Relaxed surfaces of Cd2Sb2O7 (Fd-3m)

Miller indices refer to the conventional cell with roughly a = 10.3 Å. A slab's termination, or an adsorbate's site, needn't be the most stable one. Unless it was free, the lattice is the bulk crystal's, which may come from another functional.

A (111) slab (16 Cd, 56 O and 16 Sb atoms), relaxed in r2SCAN with the first 38 atoms held:
88
Lattice="7.2878 0 0 0 12.6229 0 0 0 26.281" pbc="T T F"
Cd 1.822 1.052 11.218
Sb 5.466 1.052 11.218
Sb 0 4.208 11.218
Sb 3.644 4.208 11.218
Sb 1.822 7.363 11.218
Cd 5.466 7.363 11.218
Sb 0 10.519 11.218
Sb 3.644 10.519 11.218
O 1.822 3.592 11.653
O 0.378 6.093 11.653
O 3.266 6.093 11.653
O 5.466 9.904 11.653
O 4.022 12.405 11.653
O 6.91 12.405 11.653
O 5.466 1.488 13.14
O 4.022 3.989 13.14
O 6.91 3.989 13.14
O 1.822 7.8 13.14
O 0.378 10.301 13.14
O 3.266 10.301 13.14
O 1.822 1.052 13.449
O 5.466 7.363 13.449
Cd 0 0 14.193
Cd 3.644 0 14.193
Cd 1.822 3.156 14.193
Sb 5.466 3.156 14.193
Cd 0 6.311 14.193
Cd 3.644 6.311 14.193
Sb 1.822 9.467 14.193
Cd 5.466 9.467 14.193
O 1.822 5.26 14.937
O 5.466 11.571 14.937
O 4.022 2.322 15.245
O 6.91 2.322 15.245
O 5.466 4.823 15.245
O 0.378 8.634 15.245
O 3.266 8.634 15.245
O 1.822 11.135 15.245
O 5.574 9.878 7.207
O 4.083 12.478 7.214
O 3.613 6.267 7.367
O 5.516 3.162 7.731
O 1.898 9.524 7.719
Cd 3.781 8.417 8.043
Sb 2.033 5.404 8.139
Cd 3.832 1.921 8.236
Sb 5.334 11.462 8.22
Cd 2.001 11.586 8.233
Cd 5.431 5.244 8.339
Cd 0.014 8.663 8.266
Cd 7.279 2.237 8.437
O 1.797 1.093 8.858
O 5.645 7.375 8.976
O 5.567 0.565 9.296
O 3.249 4.348 9.293
O 0.386 4.428 9.306
O 1.761 6.964 9.297
O 3.973 10.697 9.337
O 6.94 10.857 9.286
O 4.015 2.299 10.8
O 6.932 2.299 10.849
O 5.453 4.83 10.828
O 3.284 8.622 10.845
O 0.376 8.652 10.814
O 1.825 11.175 10.832
O 7.112 6.416 16.374
O 0.283 0.171 16.546
O 3.331 0.188 16.771
O 1.869 2.717 16.943
O 3.972 6.514 16.878
O 5.395 9.052 16.855
Sb 3.726 2.115 17.132
Cd 1.906 5.191 17.056
Sb 3.534 8.434 17.14
Cd 5.485 11.498 17.056
Sb 7.28 2.044 17.222
Sb 5.63 5.379 17.208
Sb 7.203 8.231 17.207
Sb 1.728 11.592 17.2
O 5.452 1.431 17.737
O 4.096 4.014 17.69
O 7 3.994 17.708
O 0.283 10.234 17.678
O 3.216 10.306 17.729
O 1.787 7.721 17.761
O 6.121 6.973 18.498
O 1.728 0.359 18.792
O 0.533 1.104 18.973

A (110) slab (12 Cd, 42 O and 12 Sb atoms), relaxed in r2SCAN:
66
Lattice="7.2878 0 0 0 10.3066 0 0 0 26.0678" pbc="T T F"
O 0.281 8.7 7.003
O 3.363 8.7 7.003
Sb 1.822 7.761 7.611
Cd 5.466 8.039 7.579
O 0.437 6.247 7.858
O 3.207 6.247 7.858
O 5.466 5.635 9.007
Cd 3.704 0.186 9.382
Cd 7.228 0.186 9.382
O 5.466 1.821 9.366
O 1.822 4.334 9.438
Sb 0.065 5.227 9.434
Sb 3.579 5.227 9.434
O 1.822 8.444 9.416
O 5.466 9.114 9.47
O 1.822 1.139 9.552
O 4.031 3.911 10.776
O 6.901 3.911 10.776
O 0.343 6.512 10.836
O 3.301 6.512 10.836
Sb 5.466 2.549 11.127
Cd 1.822 2.541 11.201
Sb 1.822 7.803 11.243
Cd 5.466 7.871 11.3
O 3.993 1.345 11.624
O 6.939 1.345 11.624
O 0.359 9.035 11.622
O 3.285 9.035 11.622
Sb 0.009 0.056 13.034
Sb 3.635 0.056 13.034
O 1.822 0.76 13.034
O 5.466 3.342 13.034
O 1.822 3.88 13.034
Cd 3.678 5.104 13.034
Cd 7.254 5.104 13.034
O 5.466 6.464 13.034
O 1.822 6.979 13.034
O 5.466 9.613 13.034
O 3.993 1.345 14.444
O 6.939 1.345 14.444
O 0.359 9.035 14.446
O 3.285 9.035 14.446
Sb 1.822 7.803 14.825
Cd 5.466 7.871 14.768
Cd 1.822 2.541 14.867
Sb 5.466 2.549 14.941
O 0.343 6.512 15.232
O 3.301 6.512 15.232
O 4.031 3.911 15.292
O 6.901 3.911 15.292
O 1.822 1.139 16.516
O 1.822 4.334 16.63
Sb 0.065 5.227 16.634
Sb 3.579 5.227 16.634
O 5.466 9.114 16.598
Cd 3.704 0.186 16.686
Cd 7.228 0.186 16.686
O 5.466 1.821 16.702
O 1.822 8.444 16.652
O 5.466 5.635 17.061
O 0.437 6.247 18.21
O 3.207 6.247 18.21
Sb 1.822 7.761 18.456
Cd 5.466 8.039 18.489
O 0.281 8.7 19.065
O 3.363 8.7 19.065

A (211) slab (20 Cd, 70 O and 20 Sb atoms), relaxed in r2SCAN with the first 40 atoms held:
110
Lattice="7.2878 0 0 0 17.8515 0 0 0 24.8991" pbc="T T F"
O 0.378 1.052 10.564
O 3.266 1.052 10.564
O 0.378 14.441 10.564
O 3.266 14.441 10.564
O 5.466 2.54 10.961
O 5.466 7.003 10.961
Sb 1.822 0 11.398
Cd 5.466 0 11.398
O 1.822 6.694 11.398
Cd 1.822 8.926 11.398
Sb 5.466 8.926 11.398
O 1.822 11.157 11.398
O 5.466 10.849 11.834
O 5.466 15.311 11.834
O 0.378 3.41 12.231
O 3.266 3.41 12.231
O 0.378 16.799 12.231
O 3.266 16.799 12.231
Cd 0 5.95 12.45
Cd 3.644 5.95 12.45
Sb 0 14.876 12.45
Sb 3.644 14.876 12.45
O 4.022 8.491 12.668
O 6.91 8.491 12.668
O 4.022 12.953 12.668
O 6.91 12.953 12.668
O 1.822 1.052 13.065
O 1.822 14.441 13.065
O 5.466 0.744 13.501
Sb 1.822 2.975 13.501
Cd 5.466 2.975 13.501
O 5.466 5.207 13.501
Cd 1.822 11.901 13.501
Sb 5.466 11.901 13.501
O 1.822 4.898 13.938
O 1.822 9.361 13.938
O 4.022 10.849 14.335
O 6.91 10.849 14.335
O 4.022 15.311 14.335
O 6.91 15.311 14.335
Sb 5.466 2.985 7.232
O 1.822 0.309 7.319
O 5.466 8.748 7.396
O 0.155 10.579 7.521
O 3.489 10.579 7.521
Cd 5.466 11.474 7.543
O 5.466 4.878 7.61
O 0.276 15.331 8.072
O 3.368 15.331 8.072
Sb 3.704 8.861 8.24
Sb 7.227 8.861 8.24
O 4.034 2.451 8.443
O 6.898 2.451 8.443
O 1.822 8.374 8.419
Cd 0.11 17.579 8.352
Cd 3.533 17.579 8.352
O 3.871 6.924 8.538
O 7.061 6.924 8.538
O 1.822 12.881 8.915
Sb 5.466 5.938 9.241
Sb 1.822 14.8 9.17
Cd 5.466 14.89 9.222
O 5.466 17.178 9.225
O 5.466 12.665 9.318
Cd 1.822 5.9 9.415
O 1.822 3.52 9.77
O 1.822 16.755 9.806
O 4.04 4.879 10.118
O 6.892 4.879 10.118
O 4.018 9.369 10.086
O 6.913 9.369 10.086
Sb 0.005 2.959 10.304
Sb 3.639 2.959 10.304
Cd 0.115 12.059 10.29
Cd 3.529 12.059 10.29
Cd 3.648 17.716 14.45
Cd 7.284 17.716 14.45
Sb 0.026 8.923 14.611
Sb 3.618 8.923 14.611
O 0.373 6.968 14.71
O 3.271 6.968 14.71
O 0.376 2.459 14.805
O 3.268 2.459 14.805
O 5.466 8.313 15.104
O 5.466 12.977 15.123
O 1.822 17.064 15.41
Cd 5.466 5.972 15.471
Sb 1.822 6.022 15.681
O 1.822 12.67 15.659
Cd 1.822 14.918 15.73
Sb 5.466 14.901 15.699
O 5.466 16.979 16.069
O 5.466 3.447 16.385
O 0.26 4.914 16.423
O 3.384 4.914 16.423
O 0.231 9.406 16.486
O 3.413 9.406 16.486
Sb 0.078 2.996 16.618
Sb 3.566 2.996 16.618
Cd 3.713 12.158 16.566
Cd 7.219 12.158 16.566
O 3.954 14.512 16.85
O 6.978 14.512 16.85
O 1.822 7.155 17.186
Cd 5.466 9.472 17.197
O 4.01 1.314 17.43
O 6.921 1.314 17.43
O 1.822 2.843 17.453
O 5.466 11.526 17.643
Sb 5.466 0.038 17.802

A (211) slab (20 Cd, 70 O and 20 Sb atoms), relaxed in r2SCAN:
110
Lattice="7.2878 0 0 0 17.8515 0 0 0 24.8991" pbc="T T F"
O 5.449 8.086 6.937
O 3.41 0.075 7.044
O 0.784 1.031 7.006
Sb 7.145 2.737 7.104
O 0.4 14.337 7.402
Cd 1.852 12.779 7.483
O 3.062 14.544 7.475
O 5.581 2.018 7.914
Sb 1.917 17.821 8.17
Cd 5.24 17.743 8.349
O 1.8 10.938 8.404
O 1.761 6.767 8.467
Cd 1.772 8.852 8.49
Sb 5.429 9.025 8.48
O 5.443 10.897 8.627
O 5.412 15.427 8.715
O 0.362 16.809 8.806
O 0.4 3.53 8.869
O 3.277 3.565 9.052
Sb 7.255 14.866 9.205
Cd 3.499 5.823 9.332
Sb 3.599 14.854 9.305
Cd 0.022 5.936 9.399
O 3.138 16.787 9.371
O 3.948 8.462 9.573
O 6.886 8.478 9.605
O 3.945 12.935 9.59
O 6.892 12.967 9.643
O 1.764 1.125 9.721
Cd 5.289 2.959 10.024
O 1.761 14.408 9.964
Sb 1.833 3.027 10.177
O 5.433 5.281 10.237
Sb 5.424 11.931 10.341
O 5.42 0.719 10.426
Cd 1.747 11.867 10.454
O 1.713 4.923 10.799
O 1.768 9.342 10.905
O 6.887 15.374 11.133
O 4.004 10.814 11.173
O 6.84 10.814 11.213
O 4.004 15.242 11.206
Cd 7.268 17.845 11.334
Cd 3.63 17.803 11.448
O 3.197 2.478 11.547
O 0.345 2.557 11.455
Sb 3.595 8.931 11.518
Sb 7.242 8.938 11.571
O 0.301 7.011 11.666
O 3.228 7.007 11.671
O 5.412 8.442 12.08
O 5.433 12.93 12.05
Sb 1.762 5.95 12.45
Cd 5.408 5.95 12.45
Cd 1.795 14.876 12.45
Sb 5.477 14.876 12.45
O 1.773 17.136 12.386
O 1.773 12.617 12.513
O 5.412 3.459 12.819
O 5.433 16.823 12.849
O 0.301 4.89 13.233
O 3.228 4.894 13.228
Sb 7.242 2.963 13.328
Sb 3.595 2.97 13.381
O 0.345 9.344 13.444
O 3.197 9.423 13.352
Cd 3.63 11.95 13.451
Cd 7.268 11.908 13.565
O 4.004 1.087 13.726
O 6.84 1.087 13.686
O 4.004 14.51 13.693
O 6.887 14.379 13.766
O 1.768 2.559 13.994
O 1.713 6.978 14.1
Cd 1.747 0.034 14.445
O 5.42 11.182 14.473
Sb 5.424 17.822 14.558
O 5.433 6.62 14.662
Sb 1.833 8.874 14.722
Cd 5.289 8.941 14.875
O 1.761 15.344 14.935
O 1.764 10.776 15.178
O 3.948 3.439 15.326
O 6.886 3.423 15.294
O 3.945 16.817 15.309
O 6.892 16.786 15.256
Cd 0.022 5.965 15.5
O 3.138 12.965 15.528
Cd 3.499 6.078 15.567
Sb 3.599 14.899 15.594
Sb 7.255 14.886 15.694
O 3.277 8.336 15.847
O 0.4 8.371 16.03
O 0.362 12.944 16.093
O 5.412 14.325 16.184
O 5.443 1.004 16.272
Sb 5.429 2.876 16.419
Cd 1.772 3.049 16.409
O 1.761 5.134 16.432
O 1.8 0.963 16.495
Cd 5.24 12.009 16.55
Sb 1.917 11.932 16.729
O 5.581 9.883 16.985
O 3.062 15.208 17.424
Cd 1.852 16.974 17.416
O 0.4 15.416 17.497
Sb 7.145 9.164 17.795
O 0.784 10.87 17.893
O 3.41 11.826 17.856
O 5.449 3.815 17.962

A (110) slab (20 Cd, 70 O and 20 Sb atoms), relaxed in r2SCAN with the first 34 atoms held:
110
Lattice="7.2878 0 0 0 10.3066 0 0 0 33.3556" pbc="T T F"
O 4.022 1.288 14.478
O 6.91 1.288 14.478
O 0.378 9.018 14.478
O 3.266 9.018 14.478
Cd 1.822 2.577 14.856
Sb 5.466 2.577 14.856
Sb 1.822 7.73 14.856
Cd 5.466 7.73 14.856
O 4.022 3.865 15.234
O 6.91 3.865 15.234
O 0.378 6.442 15.234
O 3.266 6.442 15.234
Cd 0 0 16.678
Cd 3.644 0 16.678
O 1.822 1.288 16.678
O 5.466 1.823 16.678
O 1.822 4.4 16.678
Sb 0 5.153 16.678
Sb 3.644 5.153 16.678
O 5.466 5.907 16.678
O 1.822 8.484 16.678
O 5.466 9.018 16.678
O 4.022 3.865 18.122
O 6.91 3.865 18.122
O 0.378 6.442 18.122
O 3.266 6.442 18.122
Cd 1.822 2.577 18.5
Sb 5.466 2.577 18.5
Sb 1.822 7.73 18.5
Cd 5.466 7.73 18.5
O 4.022 1.288 18.878
O 6.91 1.288 18.878
O 0.378 9.018 18.878
O 3.266 9.018 18.878
O 0.279 8.691 7.032
O 3.365 8.691 7.032
Sb 1.822 7.74 7.618
Cd 5.466 7.986 7.6
O 0.435 6.227 7.853
O 3.209 6.227 7.853
O 5.466 5.609 8.996
Cd 3.698 0.12 9.379
Cd 7.234 0.12 9.379
O 5.466 1.728 9.356
O 1.822 4.307 9.416
Sb 0.065 5.196 9.425
Sb 3.579 5.196 9.425
O 1.822 8.405 9.429
O 5.466 9.052 9.491
O 1.822 1.084 9.563
O 4.03 3.847 10.729
O 6.902 3.847 10.729
O 0.344 6.466 10.84
O 3.3 6.466 10.84
Sb 5.466 2.494 11.097
Cd 1.822 2.503 11.189
Sb 1.822 7.761 11.252
Cd 5.466 7.832 11.326
O 3.99 1.308 11.645
O 6.941 1.308 11.645
O 0.365 8.999 11.636
O 3.279 8.999 11.636
Sb 0.006 0.01 13.049
Sb 3.638 0.01 13.049
O 5.466 3.311 12.975
O 1.822 3.852 13.006
Cd 3.663 5.1 13.045
Cd 7.269 5.1 13.045
O 5.466 6.423 13.034
O 1.822 6.951 13.036
O 1.822 0.739 13.093
O 5.466 9.564 13.052
Sb 0.006 0.01 20.307
Sb 3.638 0.01 20.307
O 1.822 0.739 20.262
O 1.822 3.852 20.35
Cd 3.663 5.1 20.31
Cd 7.269 5.1 20.31
O 5.466 6.423 20.321
O 1.822 6.951 20.319
O 5.466 9.564 20.303
O 5.466 3.311 20.38
O 3.99 1.308 21.711
O 6.941 1.308 21.711
O 0.365 8.999 21.719
O 3.279 8.999 21.719
Cd 5.466 7.832 22.03
Sb 1.822 7.761 22.103
Cd 1.822 2.503 22.167
Sb 5.466 2.494 22.259
O 0.344 6.466 22.516
O 3.3 6.466 22.516
O 4.03 3.847 22.627
O 6.902 3.847 22.627
O 1.822 1.084 23.793
O 1.822 4.307 23.939
Sb 0.065 5.196 23.931
Sb 3.579 5.196 23.931
O 1.822 8.405 23.926
O 5.466 9.052 23.864
Cd 3.698 0.12 23.976
Cd 7.234 0.12 23.976
O 5.466 1.728 24
O 5.466 5.609 24.36
O 0.435 6.227 25.503
O 3.209 6.227 25.503
Sb 1.822 7.74 25.737
Cd 5.466 7.986 25.756
O 0.279 8.691 26.324
O 3.365 8.691 26.324
